Relaxed surfaces of Sr5Au2O8 (I4/mmm)

Miller indices refer to the conventional cell with roughly a = 8.3 Å, c = 6.5 Å. A slab's termination, or an adsorbate's site, needn't be the most stable one. Unless it was free, the lattice is the bulk crystal's, which may come from another functional.

A (001) slab with Au2 beyond the crystal's formula (Au8O24Sr15, net moment 1.7 μB), relaxed in r2SCAN:
47
Lattice="8.3149 0 0 0 8.3149 0 0 0 25.1897" pbc="T T F"
Sr 0 0 6.799
Au 4.157 0 7.674
Au 0 4.157 7.674
O 2.192 0 7.75
O 6.122 0 7.75
O 0 2.192 7.75
O 0 6.122 7.75
Sr 1.965 1.965 9.378
Sr 6.35 1.965 9.378
Sr 1.965 6.35 9.378
Sr 6.35 6.35 9.378
O 2.149 0 10.936
O 6.166 0 10.936
O 0 2.149 10.936
O 0 6.166 10.936
Au 4.157 0 10.966
O 4.157 2.017 10.954
Au 0 4.157 10.966
O 2.017 4.157 10.954
O 6.298 4.157 10.954
O 4.157 6.298 10.954
Sr 1.86 1.86 12.595
Sr 6.455 1.86 12.595
Sr 4.157 4.157 12.595
Sr 1.86 6.455 12.595
Sr 6.455 6.455 12.595
Au 4.157 0 14.224
O 4.157 2.017 14.235
Au 0 4.157 14.224
O 2.017 4.157 14.235
O 6.298 4.157 14.235
O 4.157 6.298 14.235
O 2.149 0 14.254
O 6.166 0 14.254
O 0 2.149 14.254
O 0 6.166 14.254
Sr 1.965 1.965 15.812
Sr 6.35 1.965 15.812
Sr 1.965 6.35 15.812
Sr 6.35 6.35 15.812
O 2.192 0 17.439
O 6.122 0 17.439
O 0 2.192 17.439
O 0 6.122 17.439
Au 4.157 0 17.516
Au 0 4.157 17.516
Sr 0 0 18.391

A (001) slab with Au2Sr2O8 beyond the crystal's formula (Au8O32Sr17), relaxed in r2SCAN:
57
Lattice="8.3149 0 0 0 8.3149 0 0 0 28.4529" pbc="T T F"
Sr 0 0 8.311
O 2.157 0 9.368
Au 4.157 0 9.422
O 6.158 0 9.368
O 0 2.157 9.368
Au 0 4.157 9.422
O 0 6.158 9.368
O 4.157 1.924 9.655
O 1.924 4.157 9.655
O 6.39 4.157 9.655
O 4.157 6.39 9.655
Sr 4.157 4.157 10.768
Sr 1.885 1.885 10.894
Sr 6.43 1.885 10.894
Sr 1.885 6.43 10.894
Sr 6.43 6.43 10.894
O 4.157 2.005 12.544
O 2.005 4.157 12.544
O 6.31 4.157 12.544
O 4.157 6.31 12.544
Au 4.157 0 12.628
Au 0 4.157 12.628
O 2.143 0 12.693
O 6.172 0 12.693
O 0 2.143 12.693
O 0 6.172 12.693
Sr 0 0 14.226
Sr 2.288 2.288 14.226
Sr 6.027 2.288 14.226
Sr 2.288 6.027 14.226
Sr 6.027 6.027 14.226
O 2.143 0 15.76
Au 4.157 0 15.825
O 6.172 0 15.76
O 0 2.143 15.76
Au 0 4.157 15.825
O 0 6.172 15.76
O 4.157 2.005 15.909
O 2.005 4.157 15.909
O 6.31 4.157 15.909
O 4.157 6.31 15.909
Sr 1.885 1.885 17.559
Sr 6.43 1.885 17.559
Sr 1.885 6.43 17.559
Sr 6.43 6.43 17.559
Sr 4.157 4.157 17.685
O 4.157 1.924 18.798
O 1.924 4.157 18.798
O 6.39 4.157 18.798
O 4.157 6.39 18.798
Au 4.157 0 19.031
Au 0 4.157 19.031
O 2.157 0 19.085
O 6.158 0 19.085
O 0 2.157 19.085
O 0 6.158 19.085
Sr 0 0 20.142

A (001) slab with Au2Sr2O8 beyond the crystal's formula (Au8O32Sr17, net moment 5.4 μB), relaxed in r2SCAN:
57
Lattice="8.3149 0 0 0 8.3149 0 0 0 28.4529" pbc="T T F"
Sr 0 0 8.308
O 2.156 0 9.365
Au 4.157 0 9.416
O 6.159 0 9.365
O 0 2.156 9.365
Au 0 4.157 9.416
O 0 6.159 9.365
O 4.157 1.919 9.642
O 1.919 4.157 9.642
O 6.396 4.157 9.642
O 4.157 6.396 9.642
Sr 1.879 1.879 10.895
Sr 6.436 1.879 10.895
Sr 1.879 6.436 10.895
Sr 6.436 6.436 10.895
Sr 4.157 4.157 10.957
O 4.157 2.017 12.539
O 2.017 4.157 12.539
O 6.298 4.157 12.539
O 4.157 6.298 12.539
Au 4.157 0 12.623
Au 0 4.157 12.623
O 2.142 0 12.687
O 6.172 0 12.687
O 0 2.142 12.687
O 0 6.172 12.687
Sr 0 0 14.226
Sr 2.291 2.291 14.226
Sr 6.024 2.291 14.226
Sr 2.291 6.024 14.226
Sr 6.024 6.024 14.226
O 2.142 0 15.766
Au 4.157 0 15.83
O 6.172 0 15.766
O 0 2.142 15.766
Au 0 4.157 15.83
O 0 6.172 15.766
O 4.157 2.017 15.914
O 2.017 4.157 15.914
O 6.298 4.157 15.914
O 4.157 6.298 15.914
Sr 4.157 4.157 17.496
Sr 1.879 1.879 17.558
Sr 6.436 1.879 17.558
Sr 1.879 6.436 17.558
Sr 6.436 6.436 17.558
O 4.157 1.919 18.811
O 1.919 4.157 18.811
O 6.396 4.157 18.811
O 4.157 6.396 18.811
Au 4.157 0 19.037
Au 0 4.157 19.037
O 2.156 0 19.087
O 6.159 0 19.087
O 0 2.156 19.087
O 0 6.159 19.087
Sr 0 0 20.144

A (001) slab with SrO2 beyond the crystal's formula (Au6O26Sr16, net moment 2 μB), relaxed in r2SCAN:
48
Lattice="8.3149 0 0 0 8.3149 0 0 0 28.3024" pbc="T T F"
O 0 1.577 8.189
Sr 1.989 2.394 9.338
Sr 6.326 2.394 9.338
Sr 0 8.018 9.7
O 4.157 2.054 10.405
Au 4.157 0.084 10.745
O 2.142 0.176 10.73
O 6.173 0.176 10.73
O 0 2.115 10.945
Au 0 4.136 11.042
O 0 6.1 10.99
O 2.011 4.064 11.092
O 6.304 4.064 11.092
O 4.157 6.484 11.247
Sr 4.157 4.187 12.405
Sr 1.92 6.45 12.435
Sr 6.395 6.45 12.435
Sr 1.836 1.857 12.601
Sr 6.479 1.857 12.601
O 4.157 2.021 13.914
O 2.026 4.17 14.125
O 6.289 4.17 14.125
O 4.157 6.294 14.089
Au 4.157 8.296 14.093
Au 0 4.176 14.209
O 0 6.178 14.214
O 2.132 8.302 14.178
O 6.183 8.302 14.178
O 0 2.137 14.388
Sr 2.322 2.301 15.702
Sr 5.993 2.301 15.702
Sr 2.237 6.023 15.867
Sr 6.078 6.023 15.867
Sr 0 8.286 15.898
O 0 5.988 17.055
O 2.146 0.094 17.21
O 6.169 0.094 17.21
Au 4.157 0.021 17.26
O 4.157 6.372 17.312
O 4.157 2.042 17.357
O 2.016 3.981 17.573
O 6.299 3.981 17.573
Au 0 4.074 17.557
O 0 2.103 17.897
Sr 4.157 4.454 18.603
Sr 2.168 1.763 18.965
Sr 6.147 1.763 18.965
O 4.157 2.581 20.113

A (001) slab with Au2Sr2O12 beyond the crystal's formula (Au14O60Sr32), relaxed in r2SCAN:
106
Lattice="8.3149 0 0 0 16.6298 0 0 0 28.4529" pbc="T T F"
Sr 6.147 6.384 7.968
O 8.244 2.317 9.294
Au 8.247 4.246 9.334
O 8.15 6.222 9.279
O 6.25 4.349 9.381
O 4.207 6.537 9.383
O 6.176 8.369 9.414
O 2.224 8.585 9.366
Au 4.183 8.543 9.458
O 2.199 16.41 9.488
Au 4.141 16.429 9.527
O 6.083 16.454 9.505
O 4.116 1.77 9.593
O 1.886 4.241 9.611
O 8.257 11.792 9.79
O 4.219 10.512 9.906
O 0.029 13.126 9.873
O 4.169 14.466 9.928
Sr 1.817 1.846 10.648
Sr 1.852 6.581 10.579
Sr 6.388 1.884 10.672
Sr 4.095 4.206 10.753
Sr 6.488 10.179 10.948
Sr 1.865 10.282 10.881
Sr 1.861 14.706 11.023
Sr 6.488 14.728 10.996
Sr 6.456 6.51 11.091
Sr 4.201 12.472 11.471
O 4.166 1.992 12.428
O 4.187 6.342 12.44
O 2.03 4.143 12.468
Au 0.018 4.173 12.532
O 6.309 4.216 12.475
O 2.026 12.485 12.52
O 8.295 2.156 12.568
O 0.056 6.202 12.642
O 2.154 8.373 12.6
Au 4.168 8.35 12.632
O 6.328 12.47 12.555
Au 4.159 16.626 12.646
O 4.187 10.358 12.737
O 0.036 10.457 12.681
Au 0.014 12.474 12.688
O 2.139 16.623 12.683
O 6.178 16.623 12.675
O 6.198 8.365 12.751
O 0.004 14.496 12.756
O 4.157 14.618 12.76
Sr 6.058 2.29 14.045
Sr 2.273 6.052 14.038
Sr 2.26 2.272 14.052
Sr 0 0 14.226
Sr 6.04 6.034 14.216
Sr 0 8.315 14.226
Sr 2.275 10.596 14.237
Sr 6.042 10.578 14.415
Sr 2.257 14.339 14.408
Sr 6.055 14.358 14.401
O 4.158 2.011 15.693
O 8.311 2.134 15.697
O 4.127 6.272 15.716
O 2.117 8.265 15.702
O 2.137 0.007 15.777
Au 4.156 0.004 15.807
O 6.176 0.007 15.77
Au 8.301 4.156 15.765
O 8.279 6.173 15.772
Au 4.146 8.28 15.821
O 8.259 10.428 15.811
O 6.289 4.145 15.933
O 1.987 4.16 15.898
O 6.161 8.257 15.853
Au 8.297 12.457 15.92
O 0.02 14.474 15.885
O 4.128 10.287 16.013
O 2.006 12.414 15.978
O 6.285 12.487 15.985
O 4.149 14.638 16.025
Sr 4.114 4.158 16.982
Sr 6.454 1.924 17.43
Sr 1.859 10.12 17.362
Sr 1.827 1.902 17.457
Sr 1.827 6.45 17.505
Sr 6.45 6.348 17.572
Sr 4.22 12.424 17.7
Sr 1.927 14.746 17.78
Sr 6.498 14.784 17.805
Sr 6.463 10.049 17.874
O 4.146 2.164 18.524
O 4.096 6.118 18.547
O 8.286 3.503 18.58
O 0.058 4.837 18.663
O 6.429 12.388 18.841
O 2.232 0.176 18.948
Au 4.174 0.2 18.926
O 4.199 14.86 18.859
O 6.116 0.22 18.965
Au 4.131 8.087 18.995
O 2.139 8.261 19.039
O 6.091 8.044 19.087
O 4.108 10.093 19.07
O 2.065 12.281 19.072
Au 0.068 12.384 19.119
O 0.165 10.408 19.174
O 0.071 14.313 19.159
Sr 2.168 10.246 20.485

A (001) slab with Au2Sr2O12 beyond the crystal's formula (Au14O60Sr32, net moment 5.7 μB), relaxed in r2SCAN:
106
Lattice="8.3149 0 0 0 16.6298 0 0 0 28.4529" pbc="T T F"
Sr 6.136 6.396 7.98
O 8.27 2.302 9.297
Au 8.244 4.242 9.338
O 8.149 6.215 9.278
O 6.261 4.327 9.387
O 4.212 6.537 9.394
O 6.194 8.375 9.417
O 2.227 8.6 9.355
O 4.123 1.692 9.503
Au 4.194 8.553 9.46
O 2.209 16.362 9.468
Au 4.147 16.357 9.481
O 6.084 16.401 9.482
O 1.887 4.224 9.626
O 8.266 11.829 9.795
O 4.227 10.529 9.904
O 0.02 13.145 9.857
O 4.171 14.419 9.918
Sr 6.392 1.869 10.643
Sr 1.861 6.609 10.564
Sr 1.846 1.82 10.66
Sr 4.138 4.26 10.897
Sr 1.89 10.273 10.899
Sr 6.476 10.173 10.963
Sr 6.475 6.539 11.091
Sr 1.883 14.701 11.084
Sr 6.466 14.724 11.065
Sr 4.203 12.463 11.49
O 4.163 2.01 12.336
O 2.025 4.152 12.405
O 4.194 6.332 12.447
O 8.293 2.157 12.53
Au 0.011 4.179 12.513
O 6.301 4.223 12.471
O 2.027 12.49 12.533
Au 4.161 0.005 12.63
O 0.056 6.211 12.643
Au 4.171 8.347 12.635
O 2.155 8.365 12.595
O 6.328 12.473 12.587
O 2.135 0.006 12.668
O 6.185 0.009 12.658
O 4.187 10.355 12.739
O 0.037 10.457 12.674
Au 0.015 12.472 12.708
O 6.202 8.371 12.761
O 0.004 14.497 12.782
O 4.163 14.623 12.791
Sr 2.266 2.275 14.014
Sr 6.051 2.284 14.009
Sr 2.27 6.061 14.027
Sr 0 0 14.226
Sr 6.043 6.043 14.214
Sr 0 8.315 14.226
Sr 2.272 10.587 14.238
Sr 6.045 10.569 14.425
Sr 2.264 14.345 14.444
Sr 6.049 14.355 14.439
O 4.152 2.007 15.662
O 8.311 2.133 15.671
Au 8.3 4.157 15.745
O 4.128 6.275 15.714
O 2.113 8.259 15.692
O 8.278 6.173 15.779
Au 4.144 8.283 15.818
O 8.259 10.419 15.81
O 2.13 16.62 15.795
Au 4.154 16.625 15.823
O 6.18 16.623 15.785
O 6.288 4.14 15.92
O 1.987 4.157 15.866
O 6.16 8.265 15.858
Au 8.304 12.45 15.94
O 0.021 14.472 15.922
O 4.121 10.298 16.006
O 2.014 12.407 15.981
O 6.29 12.478 16.048
O 4.152 14.62 16.117
Sr 4.112 4.167 16.962
Sr 1.849 1.906 17.388
Sr 6.432 1.929 17.369
Sr 1.84 10.09 17.362
Sr 1.838 6.457 17.489
Sr 6.425 6.357 17.554
Sr 4.177 12.37 17.556
Sr 1.922 14.76 17.809
Sr 6.469 14.81 17.793
Sr 6.454 10.021 17.889
O 4.144 2.211 18.535
O 4.088 6.101 18.549
O 8.295 3.485 18.596
O 0.049 4.801 18.658
O 6.428 12.405 18.827
O 4.191 14.938 18.95
O 2.231 0.229 18.971
Au 4.168 0.273 18.971
O 6.106 0.268 18.985
Au 4.121 8.077 18.992
O 2.121 8.255 19.036
O 6.088 8.03 19.098
O 4.103 10.093 19.059
O 2.053 12.303 19.066
Au 0.07 12.388 19.115
O 0.166 10.415 19.175
O 0.045 14.328 19.156
Sr 2.179 10.233 20.473
